Relaxed structures: Fm-3m NaF(100) on Pm-3m Ca3BiN(100)

9 cells of NaF(100) on 4 of Ca3BiN(100), with [01-1] along [001]; the film is strained by +1.1% and +1.1% in the plane and −0.1% along its normal. The learned potential PET-MAD placed the film on the substrate, for up to three pairs of terminations. DFT then relaxed up to 6 Å on each side of the interface, with the rest of the substrate held and the rest of the film rigid, and the same atoms of each slab alone.

The interface (20 Bi, 60 Ca, 72 F, 20 N and 72 Na atoms), relaxed in r2SCAN+rVV10:
244
Lattice="0 9.7538 0 -9.7538 0 0 0 0 56" pbc="T T F"
Ca -2.958 4.874 6.611
Ca -2.958 9.751 6.611
N -2.409 2.435 6.677
Ca -0.311 2.439 6.683
N -2.409 7.312 6.677
Ca -0.311 7.316 6.683
Bi -9.688 -0.001 8.854
Bi -9.688 4.876 8.854
Ca -2.73 2.436 8.975
Ca -2.73 7.313 8.975
Ca -7.141 2.438 9.118
Ca -7.141 7.315 9.118
Bi -4.941 4.874 9.165
Bi -4.941 9.751 9.165
Ca -2.431 0 11.421
N -7.326 2.437 11.421
Ca -0.027 2.438 11.364
Ca -2.431 4.877 11.421
N -7.326 7.314 11.421
Ca -0.027 7.315 11.364
Ca -7.326 0.001 11.46
Ca -4.856 2.437 11.53
N -2.426 2.437 11.478
Ca -7.326 4.878 11.46
Ca -4.856 7.314 11.53
N -2.426 7.314 11.478
Bi -4.877 0 13.877
Bi 0 0 13.877
Ca -7.315 2.438 13.877
Ca -2.438 2.438 13.877
Bi -4.877 4.877 13.877
Bi 0 4.877 13.877
Ca -7.315 7.315 13.877
Ca -2.438 7.315 13.877
Ca -7.315 0 16.316
Ca -2.438 0 16.316
N -7.315 2.438 16.316
Ca -4.877 2.438 16.316
N -2.438 2.438 16.316
Ca 0 2.438 16.316
Ca -7.315 4.877 16.316
Ca -2.438 4.877 16.316
N -7.315 7.315 16.316
Ca -4.877 7.315 16.316
N -2.438 7.315 16.316
Ca 0 7.315 16.316
Bi -4.877 0 18.754
Bi 0 0 18.754
Ca -7.315 2.438 18.754
Ca -2.438 2.438 18.754
Bi -4.877 4.877 18.754
Bi 0 4.877 18.754
Ca -7.315 7.315 18.754
Ca -2.438 7.315 18.754
Ca -7.315 0 21.193
Ca -2.438 0 21.193
N -7.315 2.438 21.193
Ca -4.877 2.438 21.193
N -2.438 2.438 21.193
Ca 0 2.438 21.193
Ca -7.315 4.877 21.193
Ca -2.438 4.877 21.193
N -7.315 7.315 21.193
Ca -4.877 7.315 21.193
N -2.438 7.315 21.193
Ca 0 7.315 21.193
Bi -4.877 0 23.631
Bi 0 0 23.631
Ca -7.315 2.438 23.631
Ca -2.438 2.438 23.631
Bi -4.877 4.877 23.631
Bi 0 4.877 23.631
Ca -7.315 7.315 23.631
Ca -2.438 7.315 23.631
Ca -2.451 0 26.041
Ca -9.745 2.442 25.994
N -7.306 2.442 26.043
Ca -2.452 4.88 26.04
Ca -9.742 7.317 26.001
Ca -4.897 2.442 26.114
N -2.448 2.437 26.074
Ca -7.321 4.893 26.09
N -7.32 7.319 26.073
N -2.448 7.319 26.085
Ca -7.324 9.746 26.093
Ca -4.913 7.317 26.17
Bi -0.092 0.021 28.386
Ca -2.307 2.442 28.377
Bi -0.091 4.865 28.369
Ca -2.286 7.316 28.381
Ca -7.495 2.456 28.46
Bi -4.811 0.02 28.63
Bi -4.782 4.859 28.615
Ca -7.622 7.323 28.595
Ca -5.118 7.299 30.747
Ca -7.818 0.204 30.811
N -7.231 2.451 30.779
Ca -7.804 4.762 30.792
Ca -5.109 2.467 30.907
N -7.219 7.214 30.904
F -4.976 1.029 33.02
Na -0.143 2.524 32.98
F -4.969 3.973 33.002
F -8.329 0.653 33.114
F -8.339 4.356 33.105
F -4.885 7.396 33.111
Na -6.893 2.51 33.173
Na -3.358 5.671 33.21
Na -0.26 5.883 33.227
Na -6.83 6.061 33.235
Na -3.359 9.12 33.163
F -1.753 0.918 33.297
F -1.741 4.138 33.3
F -1.909 7.4 33.274
Na -6.753 8.783 33.298
Na -0.289 8.947 33.277
Na -3.257 2.527 33.379
F -8.499 7.443 33.63
F -6.737 2.524 35.441
F -0.14 2.524 35.444
Na -5.093 4.135 35.442
Na -8.346 0.852 35.473
Na -5.08 0.924 35.456
Na -1.792 0.916 35.545
Na -1.78 4.143 35.543
Na -8.347 4.202 35.46
F -3.463 5.74 35.493
F -6.66 5.794 35.495
Na -5.015 7.401 35.512
Na -1.84 7.405 35.526
F -6.649 9.022 35.521
F -3.463 9.066 35.49
F -3.449 2.532 35.559
F -0.229 5.772 35.589
F -0.239 9.046 35.603
Na -8.371 7.408 35.703
F -8.327 0.9 37.788
F -5.089 0.916 37.783
F -1.831 0.922 37.817
Na -6.717 2.533 37.769
Na -3.465 2.535 37.813
Na -0.187 2.532 37.779
F -1.828 4.144 37.816
F -8.327 4.164 37.782
F -5.092 4.15 37.778
Na -6.694 5.776 37.799
Na -3.46 5.766 37.792
Na -0.218 5.776 37.831
F -5.072 7.407 37.796
F -1.849 7.408 37.812
Na -6.691 9.043 37.808
Na -3.46 9.05 37.79
Na -0.221 9.044 37.837
F -8.326 7.41 37.875
Na -8.341 0.91 40.089
Na -5.09 0.91 40.089
Na -1.838 0.91 40.089
F -6.715 2.535 40.089
F -3.464 2.535 40.089
F -0.213 2.535 40.089
Na -8.341 4.161 40.089
Na -5.09 4.161 40.089
Na -1.838 4.161 40.089
F -6.715 5.787 40.089
F -3.464 5.787 40.089
F -0.213 5.787 40.089
Na -8.341 7.412 40.089
Na -5.09 7.412 40.089
Na -1.838 7.412 40.089
F -6.715 9.038 40.089
F -3.464 9.038 40.089
F -0.213 9.038 40.089
F -8.341 0.91 42.359
F -5.09 0.91 42.359
F -1.838 0.91 42.359
Na -6.715 2.535 42.359
Na -3.464 2.535 42.359
Na -0.213 2.535 42.359
F -8.341 4.161 42.359
F -5.09 4.161 42.359
F -1.838 4.161 42.359
Na -6.715 5.787 42.359
Na -3.464 5.787 42.359
Na -0.213 5.787 42.359
F -8.341 7.412 42.359
F -5.09 7.412 42.359
F -1.838 7.412 42.359
Na -6.715 9.038 42.359
Na -3.464 9.038 42.359
Na -0.213 9.038 42.359
Na -8.341 0.91 44.628
Na -5.09 0.91 44.628
Na -1.838 0.91 44.628
F -6.715 2.535 44.628
F -3.464 2.535 44.628
F -0.213 2.535 44.628
Na -8.341 4.161 44.628
Na -5.09 4.161 44.628
Na -1.838 4.161 44.628
F -6.715 5.787 44.628
F -3.464 5.787 44.628
F -0.213 5.787 44.628
Na -8.341 7.412 44.628
Na -5.09 7.412 44.628
Na -1.838 7.412 44.628
F -6.715 9.038 44.628
F -3.464 9.038 44.628
F -0.213 9.038 44.628
F -8.334 0.913 46.909
F -5.082 0.913 46.909
F -1.831 0.913 46.909
Na -6.709 2.538 46.914
Na -3.458 2.538 46.914
Na -0.207 2.538 46.914
F -8.334 4.164 46.909
F -5.082 4.164 46.909
F -1.831 4.164 46.909
Na -6.709 5.79 46.914
Na -3.458 5.79 46.914
Na -0.207 5.79 46.914
F -8.334 7.416 46.909
F -5.082 7.416 46.909
F -1.831 7.416 46.909
Na -6.709 9.041 46.914
Na -3.458 9.041 46.914
Na -0.207 9.041 46.914
Na -8.34 0.907 49.181
Na -5.089 0.907 49.181
Na -1.838 0.907 49.181
F -6.713 2.534 49.214
F -3.462 2.534 49.214
F -0.21 2.534 49.214
Na -8.34 4.158 49.181
Na -5.089 4.158 49.181
Na -1.838 4.158 49.181
F -6.713 5.785 49.214
F -3.462 5.785 49.214
F -0.21 5.785 49.214
Na -8.34 7.41 49.181
Na -5.089 7.41 49.181
Na -1.838 7.41 49.181
F -6.713 9.036 49.214
F -3.462 9.036 49.214
F -0.21 9.036 49.214

The strained slab of Fm-3m NaF(100) alone (72 F and 72 Na atoms), relaxed in r2SCAN+rVV10:
144
Lattice="0 9.7538 0 -9.7538 0 0 0 0 30.24" pbc="T T F"
F -8.412 0.94 7.138
F -5.161 0.94 7.139
F -1.909 0.941 7.138
F -8.411 4.191 7.138
F -5.16 4.192 7.138
F -1.909 4.192 7.138
F -8.411 7.443 7.138
F -5.16 7.443 7.138
F -1.908 7.443 7.138
Na -6.787 2.566 7.155
Na -3.537 2.566 7.155
Na -0.284 2.566 7.156
Na -6.786 5.818 7.156
Na -3.534 5.818 7.154
Na -0.283 5.816 7.154
Na -6.787 9.067 7.154
Na -3.535 9.068 7.155
Na -0.283 9.069 7.154
Na -8.413 0.942 9.426
Na -5.162 0.941 9.427
Na -1.911 0.942 9.426
F -6.787 2.568 9.43
F -3.535 2.568 9.43
F -0.283 2.568 9.43
Na -8.412 4.192 9.426
Na -5.162 4.194 9.427
Na -1.91 4.193 9.426
F -6.786 5.819 9.431
F -3.535 5.819 9.43
F -0.284 5.819 9.43
Na -8.413 7.444 9.428
Na -5.161 7.445 9.427
Na -1.91 7.444 9.426
F -6.786 9.07 9.43
F -3.535 9.07 9.43
F -0.284 9.07 9.43
F -8.412 0.943 11.711
F -5.161 0.943 11.712
F -1.909 0.944 11.711
Na -6.787 2.569 11.712
Na -3.536 2.569 11.712
Na -0.284 2.569 11.712
F -8.412 4.195 11.711
F -5.161 4.195 11.711
F -1.909 4.194 11.711
Na -6.787 5.82 11.712
Na -3.536 5.82 11.712
Na -0.285 5.82 11.712
F -8.412 7.446 11.712
F -5.161 7.446 11.712
F -1.909 7.446 11.711
Na -6.787 9.071 11.712
Na -3.536 9.071 11.712
Na -0.285 9.072 11.712
Na -8.412 0.945 13.993
Na -5.161 0.945 13.993
Na -1.909 0.945 13.993
F -6.786 2.57 13.993
F -3.535 2.57 13.993
F -0.284 2.57 13.993
Na -8.412 4.196 13.993
Na -5.161 4.196 13.993
Na -1.909 4.196 13.993
F -6.786 5.822 13.993
F -3.535 5.822 13.993
F -0.284 5.822 13.993
Na -8.412 7.447 13.993
Na -5.161 7.447 13.993
Na -1.909 7.447 13.993
F -6.786 9.073 13.993
F -3.535 9.073 13.993
F -0.284 9.073 13.993
F -8.412 0.945 16.263
F -5.161 0.945 16.263
F -1.909 0.945 16.263
Na -6.786 2.57 16.263
Na -3.535 2.57 16.263
Na -0.284 2.57 16.263
F -8.412 4.196 16.263
F -5.161 4.196 16.263
F -1.909 4.196 16.263
Na -6.786 5.822 16.263
Na -3.535 5.822 16.263
Na -0.284 5.822 16.263
F -8.412 7.447 16.263
F -5.161 7.447 16.263
F -1.909 7.447 16.263
Na -6.786 9.073 16.263
Na -3.535 9.073 16.263
Na -0.284 9.073 16.263
Na -8.412 0.945 18.532
Na -5.161 0.945 18.532
Na -1.909 0.945 18.532
F -6.786 2.57 18.532
F -3.535 2.57 18.532
F -0.284 2.57 18.532
Na -8.412 4.196 18.532
Na -5.161 4.196 18.532
Na -1.909 4.196 18.532
F -6.786 5.822 18.532
F -3.535 5.822 18.532
F -0.284 5.822 18.532
Na -8.412 7.447 18.532
Na -5.161 7.447 18.532
Na -1.909 7.447 18.532
F -6.786 9.073 18.532
F -3.535 9.073 18.532
F -0.284 9.073 18.532
F -8.405 0.948 20.813
F -5.154 0.948 20.813
F -1.902 0.948 20.813
Na -6.78 2.573 20.818
Na -3.529 2.573 20.818
Na -0.278 2.573 20.818
F -8.405 4.199 20.813
F -5.154 4.199 20.813
F -1.902 4.199 20.813
Na -6.78 5.824 20.818
Na -3.529 5.824 20.818
Na -0.278 5.824 20.818
F -8.405 7.45 20.813
F -5.154 7.45 20.813
F -1.902 7.45 20.813
Na -6.78 9.076 20.818
Na -3.529 9.076 20.818
Na -0.278 9.076 20.818
Na -8.412 0.942 23.085
Na -5.16 0.942 23.085
Na -1.909 0.942 23.085
F -6.784 2.568 23.118
F -3.533 2.568 23.118
F -0.282 2.568 23.118
Na -8.412 4.193 23.085
Na -5.16 4.193 23.085
Na -1.909 4.193 23.085
F -6.784 5.82 23.118
F -3.533 5.82 23.118
F -0.282 5.82 23.118
Na -8.412 7.444 23.085
Na -5.16 7.444 23.085
Na -1.909 7.444 23.085
F -6.784 9.071 23.118
F -3.533 9.071 23.118
F -0.282 9.071 23.118

The interface (20 Bi, 60 Ca, 72 F, 20 N and 72 Na atoms), relaxed in r2SCAN+rVV10:
244
Lattice="0 9.7538 0 -9.7538 0 0 0 0 57.6" pbc="T T F"
Ca -2.229 2.439 7.226
Bi -0.25 4.872 7.194
Ca -2.229 7.316 7.226
Bi -0.25 9.749 7.194
Ca -7.418 0 9.325
Ca -7.418 4.877 9.325
Ca -9.584 2.435 9.365
Ca -9.584 7.312 9.365
N -2.609 2.434 9.498
N -2.609 7.311 9.498
N -7.249 2.434 9.698
Ca -2.311 4.875 9.659
N -7.249 7.311 9.698
Ca -2.311 9.752 9.659
Ca -4.941 2.437 9.842
Ca -4.941 7.313 9.842
Ca -7.392 2.436 12.02
Ca -2.379 2.436 12.026
Bi -4.867 4.875 12.033
Ca -7.392 7.313 12.02
Ca -2.379 7.313 12.026
Bi -4.867 9.752 12.033
Bi -0.002 4.875 12.066
Bi -0.002 9.752 12.066
Ca -7.315 0 14.462
Ca -2.438 0 14.462
N -7.315 2.438 14.462
Ca -4.877 2.438 14.462
N -2.438 2.438 14.462
Ca 0 2.438 14.462
Ca -7.315 4.877 14.462
Ca -2.438 4.877 14.462
N -7.315 7.315 14.462
Ca -4.877 7.315 14.462
N -2.438 7.315 14.462
Ca 0 7.315 14.462
Bi -4.877 0 16.901
Bi 0 0 16.901
Ca -7.315 2.438 16.901
Ca -2.438 2.438 16.901
Bi -4.877 4.877 16.901
Bi 0 4.877 16.901
Ca -7.315 7.315 16.901
Ca -2.438 7.315 16.901
Ca -7.315 0 19.339
Ca -2.438 0 19.339
N -7.315 2.438 19.339
Ca -4.877 2.438 19.339
N -2.438 2.438 19.339
Ca 0 2.438 19.339
Ca -7.315 4.877 19.339
Ca -2.438 4.877 19.339
N -7.315 7.315 19.339
Ca -4.877 7.315 19.339
N -2.438 7.315 19.339
Ca 0 7.315 19.339
Bi -4.877 0 21.777
Bi 0 0 21.777
Ca -7.315 2.438 21.777
Ca -2.438 2.438 21.777
Bi -4.877 4.877 21.777
Bi 0 4.877 21.777
Ca -7.315 7.315 21.777
Ca -2.438 7.315 21.777
Ca -7.315 0 24.216
Ca -2.438 0 24.216
N -7.315 2.438 24.216
Ca -4.877 2.438 24.216
N -2.438 2.438 24.216
Ca 0 2.438 24.216
Ca -7.315 4.877 24.216
Ca -2.438 4.877 24.216
N -7.315 7.315 24.216
Ca -4.877 7.315 24.216
N -2.438 7.315 24.216
Ca 0 7.315 24.216
Bi -4.889 0.001 26.641
Ca -2.504 2.426 26.638
Bi -4.876 4.878 26.612
Ca -2.503 7.331 26.638
Bi -9.731 0.002 26.673
Ca -7.257 2.43 26.65
Bi -9.734 4.879 26.663
Ca -7.257 7.327 26.651
N -2.354 2.427 28.936
Ca -0.044 2.451 28.878
N -2.354 7.333 28.936
Ca -0.044 7.309 28.878
Ca -7.146 4.88 29.004
Ca -7.196 0.004 29.091
N -7.47 2.46 29.236
Ca -2.533 4.88 29.197
N -7.469 7.302 29.234
Ca -2.524 0.003 29.267
Ca -4.689 2.413 29.31
Ca -4.689 7.349 29.307
Bi -4.924 4.883 31.325
Bi -5.053 0.006 31.465
Ca -7.036 2.552 31.589
Ca -7.034 7.215 31.587
F -7.64 3.108 33.737
F -7.641 6.693 33.741
Na -9.265 4.908 34.274
Na -5.807 4.907 34.317
Na -2.768 4.909 34.305
F -1.071 0.032 34.426
Na -2.725 1.653 34.359
F -1.048 3.28 34.396
F -1.048 6.538 34.393
Na -9.257 8.209 34.449
Na -2.729 8.165 34.351
F -7.606 0.033 34.507
Na -5.817 1.54 34.48
Na -9.258 1.609 34.452
Na -5.818 8.28 34.476
F -4.341 3.236 34.58
F -4.344 6.582 34.575
F -4.224 0.034 34.72
F -9.123 4.91 36.579
F -6.016 4.91 36.644
Na -7.572 0.034 36.749
Na -1.093 0.033 36.708
F -9.179 1.689 36.706
Na -1.084 3.299 36.675
F -2.683 4.911 36.722
Na -1.085 6.523 36.674
F -9.178 8.132 36.704
Na -4.275 0.034 36.842
F -5.978 1.675 36.756
F -2.659 1.676 36.77
Na -7.561 3.27 36.764
Na -4.297 3.281 36.754
Na -4.298 6.541 36.751
Na -7.561 6.551 36.762
F -5.978 8.147 36.755
F -2.66 8.145 36.769
F -7.573 0.035 39.017
F -1.054 0.035 39.01
Na -9.2 1.662 39.007
Na -5.943 1.661 39.029
Na -2.673 1.671 39.022
F -7.571 3.296 39.009
F -4.323 3.294 39.018
F -1.046 3.301 38.994
Na -9.195 4.912 38.993
Na -5.94 4.912 39.005
Na -2.682 4.912 39.005
F -7.571 6.528 39.008
F -4.323 6.53 39.017
F -1.046 6.523 38.994
Na -9.2 8.162 39.007
Na -5.943 8.163 39.029
Na -2.673 8.152 39.021
F -4.314 0.035 39.054
Na -7.564 0.035 41.296
Na -4.313 0.035 41.296
Na -1.062 0.035 41.296
F -9.19 1.661 41.296
F -5.939 1.661 41.296
F -2.687 1.661 41.296
Na -7.564 3.286 41.296
Na -4.313 3.286 41.296
Na -1.062 3.286 41.296
F -9.19 4.912 41.296
F -5.939 4.912 41.296
F -2.687 4.912 41.296
Na -7.564 6.538 41.296
Na -4.313 6.538 41.296
Na -1.062 6.538 41.296
F -9.19 8.163 41.296
F -5.939 8.163 41.296
F -2.687 8.163 41.296
F -7.564 0.035 43.565
F -4.313 0.035 43.565
F -1.062 0.035 43.565
Na -9.19 1.661 43.565
Na -5.939 1.661 43.565
Na -2.687 1.661 43.565
F -7.564 3.286 43.565
F -4.313 3.286 43.565
F -1.062 3.286 43.565
Na -9.19 4.912 43.565
Na -5.939 4.912 43.565
Na -2.687 4.912 43.565
F -7.564 6.538 43.565
F -4.313 6.538 43.565
F -1.062 6.538 43.565
Na -9.19 8.163 43.565
Na -5.939 8.163 43.565
Na -2.687 8.163 43.565
Na -7.564 0.035 45.835
Na -4.313 0.035 45.835
Na -1.062 0.035 45.835
F -9.19 1.661 45.835
F -5.939 1.661 45.835
F -2.687 1.661 45.835
Na -7.564 3.286 45.835
Na -4.313 3.286 45.835
Na -1.062 3.286 45.835
F -9.19 4.912 45.835
F -5.939 4.912 45.835
F -2.687 4.912 45.835
Na -7.564 6.538 45.835
Na -4.313 6.538 45.835
Na -1.062 6.538 45.835
F -9.19 8.163 45.835
F -5.939 8.163 45.835
F -2.687 8.163 45.835
F -7.557 0.038 48.115
F -4.306 0.038 48.115
F -1.055 0.038 48.115
Na -9.184 1.664 48.12
Na -5.933 1.664 48.12
Na -2.681 1.664 48.12
F -7.557 3.29 48.115
F -4.306 3.29 48.115
F -1.055 3.29 48.115
Na -9.184 4.915 48.12
Na -5.933 4.915 48.12
Na -2.681 4.915 48.12
F -7.557 6.541 48.115
F -4.306 6.541 48.115
F -1.055 6.541 48.115
Na -9.184 8.166 48.12
Na -5.933 8.166 48.12
Na -2.681 8.166 48.12
Na -7.564 0.033 50.387
Na -4.313 0.033 50.387
Na -1.061 0.033 50.387
F -9.188 1.659 50.421
F -5.937 1.659 50.421
F -2.685 1.659 50.421
Na -7.564 3.284 50.387
Na -4.313 3.284 50.387
Na -1.061 3.284 50.387
F -9.188 4.91 50.421
F -5.937 4.91 50.421
F -2.685 4.91 50.421
Na -7.564 6.535 50.387
Na -4.313 6.535 50.387
Na -1.061 6.535 50.387
F -9.188 8.162 50.421
F -5.937 8.162 50.421
F -2.685 8.162 50.421
